Relaxed structures: amorphous Fe69Si20P11

A learned potential made each cell by melting and quenching, and DFT then relaxed it at 0 K.

A cell of the glass, with its volume free (Fe68P10Si20), relaxed in r2SCAN:
98
Lattice="10.4766 0 0 0 10.4766 0 0 0 10.4766" pbc="T T T"
Fe 2.985 3.382 0.085
Fe 0.355 6.645 0.054
Fe 0.639 9.011 0.234
Fe 4.868 8.607 0.253
Si 9.633 1.806 0.444
Fe 5.812 2.975 0.507
P 8.678 6.223 0.72
Fe 8.328 3.873 0.83
Fe 8.535 10.102 0.754
Fe 2.763 7.752 1.041
Si 1.955 5.259 1.136
Fe 5.843 0.352 1.39
P 3.999 1.952 1.515
Fe 2.973 10.39 1.491
Si 1.444 2.515 1.657
Fe 5.066 6.621 1.777
Fe 0.175 0.392 1.926
P 6.244 4.632 1.905
Fe 6.852 8.626 1.907
Si 7.548 1.947 2.019
Fe 9.451 8.099 2.007
Fe 3.926 4.319 2.119
Fe 10.07 5.032 2.067
P 1.376 9.123 2.405
P 4.615 9.096 2.483
Fe 7.535 6.308 2.641
Fe 1.031 6.96 2.572
Fe 9.764 2.542 2.797
Fe 5.583 2.617 3.044
Si 8.634 10.354 3.124
Si 3.218 6.349 3.207
Fe 1.563 4.548 3.455
Fe 3.815 0.824 3.614
Fe 7.89 4.066 3.552
Fe 5.407 5.144 4.009
Si 9.595 6.317 4.009
Fe 2.89 8.648 4.003
Fe 6.19 10.303 3.97
Fe 1.474 2.25 4.056
Fe 5.371 7.623 4.149
Si 7.796 8.131 4.09
Fe 0.067 8.943 4.225
Si 3.571 3.571 4.342
Fe 10.059 1.016 4.73
Fe 7.759 1.867 4.652
Fe 10.042 3.949 4.843
Fe 1.246 6.694 4.931
Si 1.788 0.077 5.14
Fe 5.32 2.001 5.236
Fe 7.715 6.01 5.354
Fe 8.344 9.975 5.377
Fe 3.433 5.991 5.46
Si 6.703 3.879 5.628
Fe 4.232 10.088 5.714
Fe 2.977 1.947 5.853
Fe 9.32 7.874 5.998
Fe 1.811 4.187 6.058
Fe 6.519 8.475 6.148
Si 5.584 6.263 6.201
Si 6.484 0.324 6.38
Fe 1.942 8.583 6.403
Fe 4.513 3.907 6.589
Fe 10.13 5.678 6.637
Fe 0.677 1.941 6.735
Fe 10.431 9.965 6.709
Fe 8.626 3.802 6.923
Si 4.193 8.114 6.895
Si 8.761 1.204 6.981
P 1.811 6.437 7.136
P 4.503 1.567 7.402
Fe 6.621 2.342 7.534
Fe 2.632 0.297 7.654
Si 8.038 6.849 7.683
Fe 6.592 5.046 7.754
Fe 3.953 5.82 7.884
Fe 7.994 9.349 7.906
P 0.372 3.898 7.999
Fe 2.627 2.99 8.177
Fe 10.379 7.573 8.281
Fe 5.234 10.002 8.281
Fe 5.854 7.557 8.605
P 1.136 9.465 8.559
Fe 9.312 2.511 8.81
Fe 2.724 7.821 8.827
Si 4.828 3.941 9.047
Fe 9.705 0.079 9.125
Fe 9.212 5.307 9.142
Fe 1.939 5.242 9.168
Si 7.367 3.659 9.274
Fe 4.269 1.442 9.704
Fe 7.336 1.278 9.816
Si 3.151 9.827 9.805
Fe 1.449 1.182 9.872
Fe 8.531 8.009 9.857
P 6.741 9.432 9.958
Si 4.139 6.355 10.134
Fe 6.505 5.84 10.298
Fe 0.324 3.87 10.398

A cell of the glass, with its volume free (Fe70P12Si20), relaxed in r2SCAN:
102
Lattice="10.6231 0 0 0 10.6231 0 0 0 10.6231" pbc="T T T"
Si 6.158 3.381 0.266
Fe 4.362 5.068 0.275
Fe 7.759 1.525 0.633
Fe 5.224 7.225 0.814
P 10.131 9.164 0.95
Si 3.438 0.454 0.971
Fe 9.289 6.893 1.035
Si 9.774 2.506 1.138
Fe 8.044 9.384 1.148
Fe 2.218 4.781 1.324
Fe 1.488 1.939 1.376
Fe 3.959 2.666 1.454
Fe 7.983 4.291 1.529
P 7.158 7.498 1.661
Fe 3.656 8.868 1.681
Fe 1.47 9.854 1.814
Fe 5.617 10.293 1.807
Fe 10.476 4.593 1.884
P 3.492 6.522 2
Fe 1.201 7.163 2.121
Fe 9.998 0.425 2.211
Fe 6.151 2.307 2.378
Fe 5.014 4.741 2.573
Si 7.704 0.337 2.698
Si 2.261 3.311 3.136
Fe 9.659 8.66 3.127
Fe 8.459 2.402 3.245
Fe 3.496 0.541 3.287
P 9.853 6.384 3.326
Fe 5.209 7.271 3.316
Fe 7.588 6.33 3.48
Fe 7.174 8.895 3.589
Fe 0.248 2.149 3.686
P 7.006 4.18 3.673
Fe 2.729 8.702 3.927
Si 4.488 2.673 4.04
Fe 0.942 5.104 4.129
Si 4.94 9.391 4.147
Si 0.912 10.31 4.057
Fe 3.035 6.252 4.173
Fe 6.067 0.825 4.293
Fe 9.244 4.352 4.373
Fe 9.065 0.009 4.579
Fe 0.732 7.56 4.75
Fe 2.408 1.7 5.05
Fe 5.374 5.157 5.06
Fe 2.967 4.075 5.235
Fe 8.861 7.897 5.304
P 9.356 2.24 5.434
Si 6.399 7.468 5.384
Fe 7.192 3.068 5.606
Fe 7.757 5.613 5.805
Fe 7.017 9.756 5.847
Fe 3.867 7.608 5.937
Fe 4.331 0.133 5.999
Fe 0.309 0.751 6.043
Fe 0.637 3.524 6.055
Fe 1.903 9.364 6.115
Si 10.062 5.73 6.167
Fe 4.796 2.978 6.426
P 6.404 1.2 6.524
Fe 1.761 6.077 6.513
P 9.49 9.693 6.705
Si 3.879 5.312 7.019
Fe 8.526 1.018 7.135
Si 2.305 0.979 7.228
Fe 9.004 3.598 7.305
Fe 5.899 6.354 7.432
Fe 10.435 7.725 7.41
Fe 7.777 8.106 7.446
P 6.784 4.348 7.475
Si 5.374 8.571 7.541
Fe 2.534 3.341 7.782
Fe 3.44 9.74 8.027
Fe 0.38 2.098 8.112
Fe 8.432 5.821 8.147
Si 2.095 7.774 8.125
Si 4.494 1.408 8.223
Fe 0.754 10.022 8.182
Fe 6.265 10.447 8.23
Fe 0.241 4.871 8.256
Fe 6.752 2.372 8.589
Fe 4.906 4.036 8.792
Fe 2.495 5.466 9.061
Fe 8.958 9.883 9.104
Si 8.995 1.899 9.273
Si 4.672 6.757 9.254
P 9.104 7.476 9.359
Fe 2.583 1.329 9.614
Fe 6.879 8.017 9.753
Fe 6.752 5.529 10.025
Fe 0.484 8.138 9.966
Fe 0.671 3.454 10.137
Fe 4.68 9.416 10.067
Si 2.232 9.642 10.063
P 2.918 3.458 10.151
Si 9.186 4.793 10.189
P 6.895 10.319 10.26
Fe 0.144 0.562 10.351
Fe 5.306 1.252 10.415
Si 0.694 5.92 10.608
Fe 2.78 7.344 10.565

A cell of the glass, with its volume free (Fe68P10Si20), relaxed in r2SCAN:
98
Lattice="10.4817 0 0 0 10.4817 0 0 0 10.4817" pbc="T T T"
Fe 7.944 4.147 0.142
Fe 4.608 7.834 0.119
Si 10.149 3.462 0.187
P 2.57 1.56 0.325
Fe 0.652 5.759 0.376
Fe 2.87 9.511 0.388
Fe 4.703 0.559 0.467
P 8.989 6.452 0.452
Si 5.502 4.332 0.687
Fe 7.086 10.37 0.748
Fe 6.508 2.266 0.854
Fe 0.831 0.209 1.065
Fe 6.899 6.129 1.05
Fe 0.394 8.241 1.121
Fe 9.151 1.621 1.334
Fe 3.877 2.972 1.635
Si 6.295 8.272 1.715
Fe 1.032 2.614 1.821
Fe 2.154 4.794 1.89
Fe 2.592 7.24 1.851
P 9.313 9.85 2.04
Fe 9.323 4.804 2.152
Fe 4.802 6.23 2.288
Fe 8.47 7.811 2.26
Fe 4.427 9.351 2.39
Fe 2.873 0.905 2.582
P 2.037 9.311 2.587
Si 5.357 1.139 2.699
Si 0.505 6.339 2.788
Si 7.622 2.245 2.969
Fe 5.772 3.753 3.058
Fe 0.113 0.679 3.36
Si 7.252 5.87 3.36
Fe 7.323 10.177 3.381
Si 2.565 3.127 3.536
Si 9.895 2.991 3.616
Fe 0.302 8.443 3.731
Si 3.04 5.707 3.866
Fe 6.262 8.026 4.02
Fe 1.007 4.551 4.134
Fe 3.599 7.964 4.21
P 8.503 8.072 4.446
Fe 4.15 1.974 4.497
Fe 7.677 3.905 4.677
Fe 5.277 5.754 4.678
Fe 9.475 5.796 4.735
Fe 5.002 10.046 4.733
Fe 2.29 10.202 4.667
Fe 6.451 1.584 4.958
Fe 8.83 1.453 5.092
Fe 1.218 1.976 5.215
P 5.515 3.628 5.402
P 1.659 8.152 5.537
Si 10.358 10.261 5.454
Fe 3.268 3.977 5.715
Fe 9.779 3.648 5.937
Fe 7.61 9.804 5.943
Fe 7.442 6.725 6.008
P 5.167 7.659 5.957
Fe 3.075 6.395 6.162
Fe 9.872 8.164 6.184
Si 3.338 1.016 6.371
Si 1.169 4.822 6.405
Fe 3.561 9.075 6.8
Si 7.907 4.46 7.03
Fe 5.542 0.186 7.068
Fe 5.551 5.449 7.068
Fe 1.42 0.045 7.215
Si 10.144 1.797 7.243
Fe 7.616 1.922 7.18
Fe 4.852 2.607 7.295
Fe 9.777 6.063 7.257
Fe 1.932 2.759 7.597
Fe 1.417 7.994 7.714
P 8.291 8.128 7.809
Fe 9.584 10.1 7.831
Fe 6.029 8 7.964
Si 3.657 4.516 8.16
Fe 3.782 7.022 8.337
Fe 10.067 3.962 8.403
Fe 1.565 5.63 8.533
Fe 7.313 10.104 8.632
Fe 3.27 0.715 8.736
Fe 6.494 3.77 8.796
Fe 7.887 6.027 8.788
P 4.541 9.367 8.932
Si 6.063 1.482 9.102
Fe 10.088 7.499 9.222
Si 5.678 6.083 9.409
Si 1.003 9.625 9.373
Fe 0.518 1.536 9.485
Fe 8.48 1.823 9.493
Fe 4.262 2.836 9.718
Fe 1.959 3.629 9.958
Si 2.099 7.424 9.985
Fe 7.39 8.075 10.075
Fe 9.293 9.929 10.231
Fe 3.473 5.464 10.469

A cell of the glass, with its volume free (Fe70P12Si20), relaxed in r2SCAN:
102
Lattice="10.6233 0 0 0 10.6233 0 0 0 10.6233" pbc="T T T"
Fe 6.858 3.477 0.002
Fe 3.617 8.854 0.313
Fe 1.232 9.875 0.255
P 1.508 7.64 0.677
Fe 1.403 1.927 0.87
Fe 6.513 5.736 0.934
Fe 3.551 6.492 0.938
Fe 9.124 10.028 0.916
Fe 4.46 2.298 1.213
Fe 2.619 4.207 1.196
Si 0.354 3.913 1.371
Si 9.189 6.937 1.415
Si 2.941 0.272 1.555
P 4.792 4.514 1.585
Fe 5.922 7.915 1.689
Fe 7.189 1.503 1.823
Fe 9.66 1.994 1.903
Fe 8.755 4.495 1.983
Fe 0.782 6.067 2.15
P 7.149 9.853 2.076
Fe 5.042 10.432 2.13
Fe 10.582 8.649 2.259
Si 0.623 0.294 2.366
Si 3.844 8.475 2.626
Fe 6.579 3.716 2.726
Si 7.201 6.356 3.103
Fe 4.651 6.239 3.213
Fe 8.258 8.396 3.177
Fe 2.547 1.926 3.302
Fe 9.155 0.05 3.433
Si 5.111 1.766 3.511
Si 2.15 4.693 3.491
Fe 4.226 3.828 3.74
Fe 9.606 6.444 3.748
P 1.14 7.67 3.79
Si 8.385 2.375 3.879
Fe 10.437 4.044 3.862
Fe 5.847 8.503 4.149
Fe 6.754 0.301 4.165
Fe 1.293 9.881 4.336
Fe 3.97 10.369 4.392
Fe 0.083 1.623 4.465
Fe 8.134 4.691 4.461
Fe 3.14 7.756 4.596
P 5.869 5.088 4.828
Fe 1.164 5.991 5.13
P 8.195 9.396 5.157
Fe 6.504 2.97 5.298
Fe 10.169 8.285 5.294
Fe 1.765 3.31 5.395
Si 2.255 0.969 5.607
Fe 3.47 5.194 5.66
Fe 7.802 7.213 5.656
Fe 4.119 2.392 5.815
Fe 8.275 0.977 6.028
Fe 9.216 3.16 6.044
Si 9.697 5.626 6.054
Si 4.284 8.828 6.14
Si 10.524 10.586 6.213
Fe 5.377 6.758 6.367
Fe 6.35 9.608 6.356
P 6.032 1.278 6.589
Fe 7.404 5.072 6.719
Fe 2.043 9.432 6.707
Si 2.565 7.108 6.764
Fe 4.11 0.303 7.22
P 0.61 3.213 7.273
Si 5.212 4.291 7.286
Fe 8.887 9.302 7.329
Si 0.202 7.842 7.503
Fe 0.986 5.513 7.655
Fe 2.942 3.835 7.781
Fe 2.078 1.498 7.968
Fe 9.74 1.616 8.075
Fe 7.327 2.847 8.133
Fe 8.851 6.664 8.145
Fe 6.706 7.901 8.124
Fe 9.381 4.307 8.224
Fe 4.014 6.218 8.292
Fe 6.459 0.121 8.45
Fe 4.479 8.809 8.481
Fe 0.332 10.106 8.498
Fe 4.873 2.347 8.593
Fe 6.58 5.483 8.897
P 2.54 9.926 8.883
Fe 1.953 7.71 9.046
P 8.24 9.465 9.394
Fe 0.907 3.457 9.495
Si 2.384 5.343 9.674
Si 3.016 2.671 9.944
Fe 10.084 8.056 9.931
Fe 4 0.493 10
Fe 8.209 1.088 10.026
Fe 4.604 4.526 9.956
Si 5.328 7.233 10.074
P 10.463 0.977 10.222
Si 8.446 5.277 10.219
Fe 0.13 5.708 10.292
P 6.018 1.397 10.351
Fe 9.334 3.112 10.404
Fe 7.685 7.535 10.366
Fe 6.177 9.578 10.509
